Relaxed point defects in RbTe2Ac6P5 (R-3m)

Each is one defect in a periodic cell, named by the atoms that it adds and removes. Nearby atoms may have rearranged, and its site needn't be the most stable one. Unless it was free, the lattice is the bulk crystal's, which may come from another functional.

One interstitial P atom (Ac42P36Rb7Te14, charge +2, atomic moments summing to 0.4 μB), loosely relaxed in r2SCAN:
99
Lattice="9.081 7.8644 0 11.3512 -3.9322 0 2.2702 6.5536 -27.0215" pbc="T T T"
Te 4.513 5.22 -24.482
Te 9.066 5.227 -24.468
Te 13.59 5.232 -24.485
Te 6.793 9.152 -24.478
Te 11.325 9.175 -24.474
Te 15.869 9.162 -24.486
Te 20.419 9.167 -24.476
Ac 6.783 3.911 -22.521
Ac 11.333 3.911 -22.504
Ac 15.853 3.911 -22.526
Ac 18.139 7.847 -22.521
Ac 9.064 7.851 -22.511
Ac 13.59 7.852 -22.517
Ac 11.321 11.784 -22.478
P 9.066 2.583 -20.687
P 6.758 6.511 -20.687
P 11.332 6.548 -20.673
P 15.847 6.533 -20.715
P 13.594 2.584 -20.625
P 9.065 10.481 -20.642
P 13.557 10.493 -20.642
Ac 18.088 5.211 -18.989
Ac 11.278 1.312 -18.893
Ac 9.072 5.193 -18.935
Ac 13.607 5.232 -18.912
Ac 4.567 5.254 -18.918
Ac 11.313 9.112 -18.893
Ac 15.831 9.165 -18.937
P 9.024 7.745 -17.191
P 18.021 7.879 -17.175
P 6.825 3.909 -17.105
P 11.374 3.926 -17.065
P 15.904 3.93 -17.097
P 13.589 7.883 -17.075
P 2.127 3.856 -16.836
Ac 19.958 6.281 -15.515
Ac 11.316 6.552 -15.352
Ac 4.694 2.646 -15.264
Ac 9.107 2.602 -15.348
Ac 13.731 2.745 -15.26
Ac 6.808 6.488 -15.298
Ac 15.811 6.574 -15.312
P 1.816 3.663 -14.578
P 11.491 1.07 -13.692
P 11.224 9.407 -13.691
P 6.869 1.314 -13.501
P 9.138 5.237 -13.526
P 18.063 5.212 -13.468
P 13.592 5.3 -13.5
P 4.703 5.322 -13.435
Ac 15.914 3.941 -11.664
Ac 6.892 3.96 -11.68
Ac 11.393 4.02 -11.665
Ac 18.201 7.831 -11.694
Ac 9.047 7.895 -11.705
Ac 13.705 7.891 -11.658
Ac 2.41 4.015 -11.595
P 9.158 2.623 -9.959
P 11.38 6.599 -9.984
P 4.596 2.633 -9.921
P 13.64 2.659 -9.909
P 6.866 6.592 -9.906
P 15.925 6.601 -9.941
P 20.487 6.57 -9.943
Ac 6.863 1.335 -8.094
Ac 11.385 1.331 -8.104
Ac 4.595 5.272 -8.078
Ac 9.117 5.265 -8.102
Ac 13.658 5.274 -8.087
Ac 18.209 5.271 -8.094
Ac 11.388 9.2 -8.103
P 9.117 0.02 -6.334
P 13.662 0.02 -6.343
P 6.855 3.955 -6.347
P 11.389 3.96 -6.341
P 15.924 3.96 -6.346
P 9.123 7.881 -6.342
P 13.659 7.886 -6.345
Ac 11.387 -1.295 -4.516
Ac 4.57 2.638 -4.514
Ac 9.116 2.641 -4.512
Ac 13.652 2.64 -4.513
Ac 6.849 6.579 -4.512
Ac 11.383 6.574 -4.515
Ac 15.924 6.576 -4.51
Te 2.298 1.323 -2.538
Te 6.836 1.329 -2.542
Te 11.379 1.322 -2.542
Te 15.923 1.328 -2.548
Te 9.109 5.26 -2.546
Te 13.649 5.257 -2.542
Te 18.19 5.261 -2.54
Rb 0.003 0.001 -0.006
Rb 4.547 -0.004 0
Rb 9.081 0.006 -0.001
Rb 13.628 -0.001 -0.005
Rb 6.812 3.938 -0.002
Rb 11.347 3.934 -0.004
Rb 15.898 3.936 0

One interstitial Rb atom (Ac42P35Rb8Te14, charge +1), relaxed in r2SCAN:
99
Lattice="9.081 7.8644 0 11.3512 -3.9322 0 2.2702 6.5536 -27.0215" pbc="T T T"
Rb 15.89 6.554 -27.006
Rb 11.349 11.8 -26.393
Te 9.081 5.244 -24.476
Te 4.594 5.274 -24.431
Te 13.601 5.303 -24.424
Te 6.764 9.132 -24.42
Te 11.354 9.117 -24.435
Te 15.953 9.158 -24.421
Te 20.377 9.209 -24.433
Ac 6.839 3.926 -22.443
Ac 15.863 3.942 -22.422
Ac 11.342 3.959 -22.443
Ac 9.063 7.844 -22.445
Ac 18.168 7.837 -22.42
Ac 13.643 7.88 -22.423
Ac 11.351 11.797 -22.373
P 9.085 2.617 -20.669
P 13.605 2.62 -20.668
P 6.803 6.552 -20.669
P 11.35 6.56 -20.669
P 15.889 6.554 -20.655
P 9.088 10.476 -20.666
P 13.624 10.495 -20.667
Ac 11.346 1.313 -18.851
Ac 4.544 5.247 -18.855
Ac 9.081 5.242 -18.866
Ac 13.615 5.247 -18.856
Ac 18.162 5.236 -18.857
Ac 11.352 9.171 -18.852
Ac 15.901 9.179 -18.853
P 2.27 3.933 -17.088
P 6.808 3.935 -17.091
P 11.349 3.933 -17.088
P 15.888 3.933 -17.092
P 9.079 7.862 -17.09
P 13.622 7.864 -17.092
P 18.161 7.86 -17.09
Ac 4.541 2.619 -15.294
Ac 9.08 2.622 -15.296
Ac 13.621 2.623 -15.292
Ac 6.812 6.555 -15.291
Ac 11.352 6.557 -15.293
Ac 15.891 6.554 -15.293
Ac 20.433 6.551 -15.294
P 6.812 1.311 -13.515
P 11.347 1.31 -13.517
P 4.539 5.241 -13.517
P 9.081 5.241 -13.518
P 13.619 5.243 -13.514
P 18.16 5.244 -13.516
P 11.351 9.176 -13.515
Ac 2.269 3.934 -11.731
Ac 6.81 3.934 -11.728
Ac 11.351 3.931 -11.726
Ac 15.89 3.931 -11.732
Ac 9.08 7.863 -11.731
Ac 13.622 7.865 -11.731
Ac 18.162 7.864 -11.727
P 4.538 2.62 -9.945
P 9.08 2.623 -9.94
P 13.622 2.621 -9.944
P 6.811 6.553 -9.94
P 11.35 6.555 -9.941
P 15.889 6.552 -9.94
P 20.433 6.551 -9.945
Ac 6.81 1.313 -8.172
Ac 11.353 1.31 -8.172
Ac 4.538 5.239 -8.169
Ac 9.081 5.243 -8.163
Ac 13.615 5.242 -8.17
Ac 18.163 5.242 -8.172
Ac 11.349 9.178 -8.168
P 9.09 -0.002 -6.374
P 13.62 0 -6.367
P 6.814 3.935 -6.361
P 11.345 3.932 -6.359
P 15.884 3.925 -6.376
P 9.08 7.86 -6.36
P 13.619 7.874 -6.373
Ac 11.359 -1.328 -4.6
Ac 4.548 2.639 -4.599
Ac 9.078 2.598 -4.593
Ac 13.599 2.621 -4.6
Ac 6.788 6.565 -4.592
Ac 11.368 6.566 -4.594
Ac 15.89 6.554 -4.625
Te 9.08 5.242 -2.675
Te 2.322 1.327 -2.58
Te 6.8 1.27 -2.608
Te 11.332 1.253 -2.581
Te 15.842 1.351 -2.58
Te 13.659 5.251 -2.61
Te 18.133 5.271 -2.608
Rb 11.343 -3.379 -0.128
Rb 6.334 3.651 -0.128
Rb 11.829 3.66 -0.126
Rb 4.524 -0.071 -0.013
Rb 9.024 0.049 -0.015
Rb 15.962 3.954 -0.013

One interstitial Ac atom (Ac43P35Rb7Te14, charge +3), relaxed in r2SCAN:
99
Lattice="9.081 7.8644 0 11.3512 -3.9322 0 2.2702 6.5536 -27.0215" pbc="T T T"
Rb 15.889 6.553 -27.004
Ac 11.349 11.799 -26.212
Te 4.543 5.244 -24.553
Te 11.355 9.175 -24.556
Te 20.43 9.177 -24.556
Te 9.073 5.245 -24.478
Te 13.589 5.33 -24.419
Te 6.746 9.115 -24.415
Te 15.978 9.152 -24.415
Ac 6.856 3.907 -22.425
Ac 11.345 3.982 -22.427
Ac 15.849 3.952 -22.402
Ac 9.041 7.837 -22.427
Ac 18.167 7.821 -22.399
Ac 13.66 7.889 -22.399
Ac 11.351 11.795 -22.207
P 9.085 2.614 -20.706
P 13.597 2.617 -20.689
P 6.797 6.55 -20.711
P 11.35 6.561 -20.71
P 15.89 6.552 -20.696
P 9.09 10.471 -20.682
P 13.621 10.501 -20.684
Ac 11.334 1.322 -18.814
Ac 9.084 5.246 -18.834
Ac 18.158 5.233 -18.824
Ac 4.562 5.256 -18.814
Ac 13.618 5.255 -18.823
Ac 11.356 9.152 -18.817
Ac 15.906 9.174 -18.825
P 2.269 3.931 -17.111
P 6.813 3.929 -17.11
P 11.347 3.935 -17.107
P 15.884 3.934 -17.106
P 9.077 7.862 -17.105
P 13.622 7.866 -17.103
P 18.16 7.86 -17.106
Ac 4.543 2.627 -15.269
Ac 9.082 2.626 -15.265
Ac 13.621 2.621 -15.272
Ac 6.817 6.554 -15.27
Ac 11.353 6.55 -15.268
Ac 15.896 6.555 -15.273
Ac 20.437 6.555 -15.27
P 11.347 1.309 -13.521
P 4.539 5.248 -13.52
P 9.078 5.245 -13.525
P 13.625 5.244 -13.522
P 18.157 5.241 -13.524
P 11.353 9.173 -13.523
P 15.89 9.17 -13.524
Ac 2.272 3.931 -11.726
Ac 6.811 3.931 -11.724
Ac 11.354 3.934 -11.723
Ac 15.893 3.935 -11.715
Ac 9.083 7.867 -11.721
Ac 13.622 7.865 -11.717
Ac 18.163 7.865 -11.719
P 4.543 2.622 -9.939
P 9.078 2.624 -9.943
P 13.617 2.623 -9.941
P 11.349 6.55 -9.943
P 6.815 6.552 -9.943
P 15.892 6.555 -9.928
P 20.428 6.552 -9.941
Ac 6.812 1.315 -8.173
Ac 11.35 1.312 -8.171
Ac 4.54 5.244 -8.174
Ac 9.08 5.243 -8.152
Ac 13.617 5.242 -8.173
Ac 18.162 5.238 -8.174
Ac 11.35 9.174 -8.175
P 9.093 0.023 -6.36
P 13.621 -0.002 -6.377
P 15.903 3.909 -6.361
P 13.593 7.863 -6.363
P 6.832 3.942 -6.331
P 11.33 3.947 -6.331
P 9.078 7.84 -6.332
Ac 15.888 6.554 -4.653
Ac 11.364 -1.331 -4.616
Ac 4.55 2.645 -4.617
Ac 9.085 2.601 -4.585
Ac 13.591 2.618 -4.618
Ac 6.787 6.557 -4.586
Ac 11.362 6.57 -4.584
Te 11.331 1.232 -2.589
Te 2.345 1.338 -2.593
Te 6.808 1.26 -2.636
Te 15.824 1.361 -2.592
Te 13.66 5.263 -2.636
Te 18.119 5.263 -2.638
Te 9.077 5.244 -2.371
Rb 11.341 -3.189 -0.213
Rb 6.17 3.556 -0.208
Rb 11.994 3.565 -0.206
Rb 4.557 -0.077 -0.078
Rb 8.999 0.021 -0.078
Rb 15.944 3.989 -0.077

P in place of one Te atom (Ac42P36Rb7Te13, charge -1), loosely relaxed in r2SCAN:
98
Lattice="9.081 7.8644 0 11.3512 -3.9322 0 2.2702 6.5536 -27.0215" pbc="T T T"
Rb 15.898 6.707 -26.88
Rb 13.753 10.408 -26.881
Rb 18.027 10.408 -26.878
Te 13.625 5.23 -24.505
Te 4.527 5.252 -24.503
Te 9.093 5.259 -24.509
Te 6.826 9.153 -24.509
Te 11.334 9.169 -24.508
Te 20.449 9.186 -24.507
P 15.898 9.182 -24.16
Ac 6.811 3.798 -22.61
Ac 13.743 7.933 -22.608
Ac 18.045 7.932 -22.611
Ac 11.35 3.948 -22.501
Ac 15.906 3.925 -22.5
Ac 9.081 7.862 -22.489
Ac 11.338 11.785 -22.501
P 9.109 2.635 -20.664
P 13.624 2.62 -20.706
P 15.893 6.53 -20.669
P 6.813 6.556 -20.684
P 11.355 6.552 -20.695
P 9.087 10.489 -20.688
P 13.602 10.502 -20.669
Ac 11.341 1.306 -18.931
Ac 4.547 5.237 -18.927
Ac 9.077 5.242 -18.933
Ac 13.619 5.25 -18.929
Ac 18.159 5.243 -18.933
Ac 11.353 9.172 -18.93
Ac 15.893 9.177 -18.936
P 2.273 3.938 -17.086
P 6.812 3.932 -17.098
P 11.357 3.933 -17.086
P 15.89 3.933 -17.09
P 9.086 7.865 -17.083
P 13.626 7.864 -17.1
P 18.164 7.865 -17.097
Ac 4.537 2.618 -15.336
Ac 9.079 2.62 -15.336
Ac 13.619 2.62 -15.339
Ac 6.808 6.558 -15.333
Ac 11.346 6.552 -15.335
Ac 15.89 6.553 -15.333
Ac 20.434 6.551 -15.335
P 6.813 1.313 -13.508
P 11.35 1.311 -13.505
P 4.545 5.239 -13.506
P 9.082 5.241 -13.512
P 13.625 5.245 -13.504
P 18.162 5.246 -13.51
P 11.358 9.176 -13.505
Ac 2.267 3.933 -11.738
Ac 6.81 3.933 -11.735
Ac 11.349 3.931 -11.738
Ac 15.89 3.928 -11.74
Ac 9.078 7.862 -11.741
Ac 13.62 7.861 -11.736
Ac 18.162 7.863 -11.736
P 4.543 2.621 -9.92
P 9.083 2.621 -9.919
P 13.623 2.624 -9.921
P 6.815 6.555 -9.917
P 11.352 6.557 -9.92
P 15.895 6.552 -9.919
P 20.433 6.551 -9.92
Ac 6.809 1.309 -8.138
Ac 11.351 1.31 -8.138
Ac 4.537 5.242 -8.138
Ac 9.082 5.241 -8.136
Ac 13.62 5.243 -8.137
Ac 18.16 5.242 -8.134
Ac 11.35 9.177 -8.135
P 9.084 0 -6.326
P 13.618 0.002 -6.325
P 6.813 3.934 -6.327
P 11.357 3.936 -6.324
P 15.894 3.928 -6.328
P 9.084 7.864 -6.322
P 13.622 7.866 -6.325
Ac 11.339 -1.312 -4.515
Ac 4.537 2.628 -4.528
Ac 9.088 2.622 -4.529
Ac 13.623 2.623 -4.523
Ac 6.816 6.548 -4.517
Ac 15.887 6.548 -4.529
Ac 11.355 6.565 -4.516
Te 6.814 1.309 -2.551
Te 2.268 1.344 -2.521
Te 11.361 1.316 -2.521
Te 15.886 1.314 -2.524
Te 9.109 5.23 -2.527
Te 13.622 5.235 -2.522
Te 18.132 5.227 -2.521
Rb 11.351 -3.929 -0.008
Rb 4.534 0.01 0
Rb 9.08 -0.011 0
Rb 6.824 3.933 0.003

P in place of one Rb atom (Ac42P36Rb6Te14, charge +2), loosely relaxed in r2SCAN:
98
Lattice="9.081 7.8644 0 11.3512 -3.9322 0 2.2702 6.5536 -27.0215" pbc="T T T"
Rb 6.78 6.532 -26.894
Rb 11.382 6.531 -26.885
Rb 15.834 6.544 -26.897
Rb 18.207 10.431 -26.9
Rb 9.087 10.511 -26.892
Rb 13.652 10.536 -26.896
Te 9.077 5.224 -24.45
Te 13.623 5.192 -24.446
Te 4.516 5.252 -24.441
Te 6.815 9.166 -24.447
Te 11.365 9.16 -24.448
Te 15.898 9.164 -24.445
Te 20.468 9.176 -24.441
Ac 6.798 3.921 -22.476
Ac 11.36 3.907 -22.481
Ac 15.883 3.917 -22.477
Ac 9.088 7.849 -22.465
Ac 13.627 7.83 -22.473
Ac 18.179 7.863 -22.475
Ac 11.355 11.787 -22.479
P 6.82 6.541 -20.652
P 9.082 2.613 -20.643
P 13.626 2.606 -20.638
P 11.354 6.539 -20.648
P 15.904 6.544 -20.645
P 9.081 10.471 -20.647
P 13.628 10.473 -20.644
Ac 11.351 1.298 -18.887
Ac 4.54 5.233 -18.885
Ac 9.077 5.232 -18.887
Ac 13.624 5.23 -18.892
Ac 18.158 5.225 -18.89
Ac 11.351 9.161 -18.897
Ac 15.89 9.161 -18.893
P 2.273 3.923 -17.054
P 11.356 3.928 -17.055
P 18.168 7.856 -17.052
P 6.813 3.922 -17.05
P 15.891 3.928 -17.047
P 9.087 7.863 -17.049
P 13.622 7.857 -17.05
Ac 4.535 2.615 -15.322
Ac 9.08 2.615 -15.327
Ac 13.614 2.611 -15.325
Ac 6.809 6.548 -15.333
Ac 11.344 6.546 -15.324
Ac 15.891 6.551 -15.323
Ac 20.428 6.55 -15.322
P 6.813 1.316 -13.472
P 11.351 1.315 -13.464
P 4.545 5.249 -13.469
P 9.076 5.246 -13.467
P 13.626 5.245 -13.471
P 18.164 5.241 -13.469
P 11.352 9.175 -13.469
Ac 2.266 3.931 -11.775
Ac 6.803 3.934 -11.762
Ac 11.345 3.941 -11.772
Ac 15.887 3.937 -11.765
Ac 9.077 7.867 -11.757
Ac 13.616 7.866 -11.77
Ac 18.154 7.863 -11.77
P 4.536 2.631 -9.886
P 9.086 2.631 -9.891
P 13.62 2.63 -9.893
P 6.81 6.562 -9.883
P 11.356 6.563 -9.88
P 15.892 6.565 -9.884
P 20.433 6.57 -9.884
Ac 6.806 1.325 -8.215
Ac 11.355 1.335 -8.196
Ac 9.077 5.249 -8.2
Ac 13.623 5.233 -8.202
Ac 18.153 5.249 -8.203
Ac 4.518 5.256 -8.2
Ac 11.342 9.188 -8.198
P 9.08 0.038 -6.3
P 13.628 0 -6.301
P 6.792 3.936 -6.288
P 11.336 3.953 -6.299
P 15.905 3.955 -6.295
P 9.082 7.877 -6.273
P 13.642 7.868 -6.298
Ac 11.355 -1.238 -4.672
Ac 6.76 6.548 -4.657
Ac 11.392 6.529 -4.661
Ac 9.073 2.591 -4.616
Ac 4.57 2.654 -4.618
Ac 15.851 6.59 -4.622
Ac 13.613 2.636 -4.523
Te 6.806 1.318 -2.557
Te 11.292 1.336 -2.557
Te 15.905 1.272 -2.562
Te 13.663 5.291 -2.559
Te 2.051 1.211 -2.401
Te 18.373 5.142 -2.396
Te 9.093 5.489 -2.39
P 9.081 7.884 -1.492

P in place of one Ac atom (Ac41P36Rb7Te14, charge +2), loosely relaxed in r2SCAN:
98
Lattice="9.081 7.8644 0 11.3512 -3.9322 0 2.2702 6.5536 -27.0215" pbc="T T T"
Te 4.584 5.23 -24.499
Te 9.017 5.257 -24.486
Te 11.336 9.162 -24.516
Te 20.407 9.213 -24.546
Te 13.715 5.332 -24.422
Te 6.792 9.249 -24.395
Te 15.874 9.161 -24.427
Ac 11.357 3.99 -22.563
Ac 4.558 7.741 -22.562
Ac 11.331 11.806 -22.568
Ac 9.072 7.85 -22.517
Ac 18.224 7.988 -22.464
Ac 6.828 3.848 -22.394
Ac 13.547 7.98 -22.436
P 9.265 2.699 -20.781
P 13.443 10.58 -20.792
P 13.644 2.647 -20.699
P 6.797 6.554 -20.689
P 11.357 6.582 -20.657
P 9.044 10.486 -20.669
P 15.902 6.755 -20.361
Ac 11.345 1.343 -19.015
Ac 11.35 9.237 -19.002
Ac 4.566 5.149 -18.893
Ac 13.553 5.102 -18.898
Ac 9.059 5.151 -18.91
Ac 6.886 9.005 -18.877
P 15.906 7.731 -18.452
P 14.07 7.94 -17.4
P 17.743 7.903 -17.383
P 2.24 3.909 -17.105
P 11.326 3.907 -17.093
P 15.87 3.937 -17.107
P 9.154 7.887 -17.094
P 6.812 4.091 -16.997
Ac 13.601 2.576 -15.303
Ac 4.639 2.714 -15.333
Ac 8.978 2.67 -15.316
Ac 6.799 6.569 -15.285
Ac 15.889 6.449 -15.195
Ac 11.261 6.46 -15.241
Ac 9.214 10.408 -15.244
P 11.299 1.291 -13.598
P 13.592 5.248 -13.552
P 11.384 9.144 -13.595
P 4.533 5.235 -13.513
P 9.106 5.238 -13.526
P 18.187 5.279 -13.533
P 15.878 9.17 -13.544
Ac 2.274 3.936 -11.702
Ac 6.8 3.93 -11.687
Ac 11.342 3.903 -11.684
Ac 15.896 3.915 -11.685
Ac 9.089 7.857 -11.673
Ac 13.63 7.862 -11.703
Ac 18.168 7.873 -11.708
P 4.529 2.622 -9.959
P 13.623 2.616 -9.966
P 15.886 6.546 -9.953
P 20.438 6.549 -9.958
P 6.811 6.559 -9.959
P 11.35 6.552 -9.957
P 9.073 2.625 -9.947
Ac 6.807 1.306 -8.12
Ac 11.354 1.311 -8.12
Ac 4.543 5.237 -8.106
Ac 9.089 5.243 -8.116
Ac 13.622 5.245 -8.12
Ac 18.163 5.249 -8.117
Ac 11.356 9.175 -8.117
P 9.082 0.004 -6.358
P 13.616 0.005 -6.358
P 6.812 3.935 -6.361
P 11.349 3.934 -6.351
P 15.888 3.932 -6.36
P 9.078 7.866 -6.354
P 13.619 7.863 -6.352
Ac 11.351 -1.312 -4.526
Ac 4.545 2.624 -4.529
Ac 9.082 2.626 -4.524
Ac 13.624 2.626 -4.526
Ac 6.812 6.558 -4.528
Ac 11.349 6.563 -4.528
Ac 15.894 6.555 -4.529
Te 2.271 1.321 -2.542
Te 6.818 1.31 -2.546
Te 11.35 1.308 -2.547
Te 15.892 1.315 -2.549
Te 9.086 5.249 -2.543
Te 18.16 5.242 -2.542
Te 13.613 5.256 -2.548
Rb 11.365 -3.896 -0.01
Rb 9.09 -0.026 0.002
Rb 13.645 0.027 -0.017
Rb 4.549 0.052 -0.02
Rb 6.79 3.93 -0.021
Rb 11.358 3.927 -0.017
Rb 15.845 3.945 -0.021

P in place of one Ac atom (Ac41P36Rb7Te14, charge +1, atomic moments summing to 0.4 μB), loosely relaxed in r2SCAN:
98
Lattice="9.081 7.8644 0 11.3512 -3.9322 0 2.2702 6.5536 -27.0215" pbc="T T T"
Rb 13.631 2.658 -27.017
Rb 11.364 6.531 -27.015
Te 4.581 5.253 -24.476
Te 9.024 5.259 -24.475
Te 11.342 9.163 -24.5
Te 20.399 9.212 -24.531
Te 13.713 5.335 -24.418
Te 15.877 9.17 -24.43
Te 6.79 9.251 -24.39
Ac 11.329 11.81 -22.551
Ac 15.903 3.851 -22.508
Ac 11.363 3.986 -22.546
Ac 9.074 7.859 -22.501
Ac 6.824 3.86 -22.388
Ac 13.574 7.98 -22.411
Ac 18.2 7.985 -22.432
P 9.258 2.709 -20.778
P 13.45 10.585 -20.788
P 13.636 2.636 -20.694
P 6.804 6.549 -20.684
P 11.361 6.585 -20.658
P 9.048 10.489 -20.666
P 15.897 6.716 -20.353
Ac 11.329 1.347 -18.996
Ac 11.367 9.228 -18.987
Ac 13.581 5.129 -18.891
Ac 4.565 5.153 -18.896
Ac 9.059 5.167 -18.91
Ac 6.86 9.051 -18.874
P 15.892 7.957 -18.513
P 14.011 7.873 -17.339
P 17.777 7.858 -17.338
P 2.237 3.911 -17.101
P 11.325 3.897 -17.089
P 15.874 3.922 -17.1
P 9.16 7.877 -17.099
P 6.812 4.088 -17.001
Ac 4.637 2.685 -15.367
Ac 13.606 2.576 -15.311
Ac 8.978 2.654 -15.35
Ac 11.294 6.467 -15.267
Ac 6.808 6.561 -15.299
Ac 9.177 10.408 -15.271
Ac 15.89 6.458 -15.246
P 11.304 1.282 -13.59
P 11.382 9.146 -13.6
P 4.538 5.227 -13.51
P 9.11 5.236 -13.529
P 13.6 5.235 -13.535
P 18.185 5.264 -13.514
P 15.877 9.165 -13.541
Ac 2.273 3.927 -11.722
Ac 6.807 3.918 -11.711
Ac 11.343 3.905 -11.716
Ac 15.891 3.912 -11.705
Ac 9.092 7.853 -11.702
Ac 13.626 7.856 -11.719
Ac 18.162 7.867 -11.722
P 4.532 2.617 -9.956
P 13.615 2.609 -9.957
P 20.438 6.544 -9.954
P 6.816 6.55 -9.956
P 9.084 2.621 -9.942
P 11.352 6.547 -9.948
P 15.885 6.544 -9.949
Ac 6.81 1.304 -8.139
Ac 11.353 1.299 -8.13
Ac 4.541 5.236 -8.127
Ac 9.084 5.239 -8.127
Ac 13.624 5.24 -8.133
Ac 18.161 5.244 -8.132
Ac 11.352 9.173 -8.134
P 9.077 0 -6.355
P 13.622 0 -6.352
P 6.808 3.928 -6.357
P 11.351 3.928 -6.354
P 15.892 3.926 -6.357
P 9.08 7.864 -6.353
P 13.622 7.864 -6.352
Ac 11.349 -1.31 -4.537
Ac 4.541 2.621 -4.534
Ac 9.086 2.627 -4.533
Ac 13.622 2.625 -4.535
Ac 15.89 6.549 -4.536
Ac 6.814 6.554 -4.537
Ac 11.348 6.555 -4.537
Te 6.818 1.309 -2.552
Te 15.894 1.313 -2.551
Te 2.265 1.321 -2.546
Te 11.353 1.308 -2.547
Te 9.081 5.248 -2.54
Te 18.163 5.241 -2.546
Te 13.615 5.251 -2.548
Rb 13.646 0.029 -0.005
Rb 4.546 0.052 -0.005
Rb 6.793 3.929 -0.009
Rb 11.359 3.937 -0.005
Rb 15.847 3.948 -0.017

Te in place of one Rb atom (Ac42P35Rb6Te15, charge +1), relaxed in r2SCAN:
98
Lattice="9.081 7.8644 0 11.3512 -3.9322 0 2.2702 6.5536 -27.0215" pbc="T T T"
Te 3.328 7.168 -26.295
Te 4.423 5.196 -24.599
Te 13.549 5.188 -24.593
Te 9.073 5.218 -24.46
Te 11.384 9.116 -24.477
Te 6.788 9.167 -24.466
Te 15.837 9.241 -24.485
Te 20.445 9.182 -24.42
Ac 9.078 7.846 -22.498
Ac 18.132 7.854 -22.508
Ac 6.844 3.933 -22.425
Ac 11.292 3.878 -22.416
Ac 15.906 3.936 -22.423
Ac 13.634 7.917 -22.425
Ac 11.249 11.752 -22.424
P 9.028 2.628 -20.7
P 13.619 2.609 -20.718
P 11.354 6.54 -20.723
P 15.863 6.522 -20.718
P 6.771 6.551 -20.717
P 9.044 10.471 -20.694
P 13.603 10.476 -20.734
Ac 11.326 1.289 -18.857
Ac 4.523 5.231 -18.867
Ac 9.066 5.245 -18.852
Ac 13.597 5.236 -18.866
Ac 18.149 5.24 -18.86
Ac 11.321 9.155 -18.856
Ac 15.875 9.16 -18.853
P 2.248 3.921 -17.127
P 6.79 3.919 -17.124
P 11.326 3.915 -17.128
P 15.868 3.917 -17.123
P 9.058 7.851 -17.121
P 13.599 7.858 -17.12
P 18.135 7.858 -17.122
Ac 4.524 2.614 -15.282
Ac 9.068 2.617 -15.275
Ac 13.608 2.613 -15.285
Ac 6.789 6.545 -15.284
Ac 11.34 6.54 -15.282
Ac 15.874 6.537 -15.283
Ac 20.418 6.547 -15.28
P 11.333 1.299 -13.538
P 4.522 5.233 -13.534
P 9.061 5.238 -13.54
P 13.602 5.231 -13.535
P 18.147 5.233 -13.538
P 11.328 9.162 -13.543
P 15.874 9.163 -13.537
Ac 2.262 3.922 -11.709
Ac 6.801 3.923 -11.71
Ac 11.337 3.925 -11.709
Ac 15.883 3.924 -11.708
Ac 9.071 7.856 -11.704
Ac 13.611 7.861 -11.709
Ac 18.152 7.858 -11.708
P 4.526 2.615 -9.952
P 13.606 2.612 -9.957
P 6.797 6.543 -9.951
P 11.341 6.544 -9.951
P 15.876 6.546 -9.955
P 20.421 6.546 -9.952
P 9.069 2.614 -9.948
Ac 6.804 1.305 -8.129
Ac 11.346 1.304 -8.132
Ac 4.533 5.241 -8.129
Ac 9.076 5.239 -8.135
Ac 13.619 5.237 -8.129
Ac 18.157 5.237 -8.136
Ac 11.347 9.168 -8.131
P 9.072 -0.003 -6.364
P 13.617 -0.007 -6.352
P 6.792 3.92 -6.361
P 11.347 3.924 -6.36
P 15.882 3.93 -6.36
P 9.081 7.858 -6.368
P 13.616 7.86 -6.35
Ac 11.338 -1.319 -4.55
Ac 4.529 2.615 -4.538
Ac 9.08 2.634 -4.542
Ac 13.625 2.623 -4.545
Ac 11.355 6.539 -4.536
Ac 6.822 6.556 -4.54
Ac 15.903 6.552 -4.529
Te 6.809 1.336 -2.558
Te 11.352 1.298 -2.569
Te 15.902 1.308 -2.568
Te 18.19 5.227 -2.578
Te 9.085 5.273 -2.584
Te 2.228 1.287 -2.533
Te 13.641 5.236 -2.54
Rb 4.614 0.034 -0.053
Rb 9.041 -0.049 -0.109
Rb 13.687 0.07 -0.056
Rb 11.3 3.917 -0.123
Rb 16.021 3.924 -0.026
Rb 6.885 4.039 -0.021
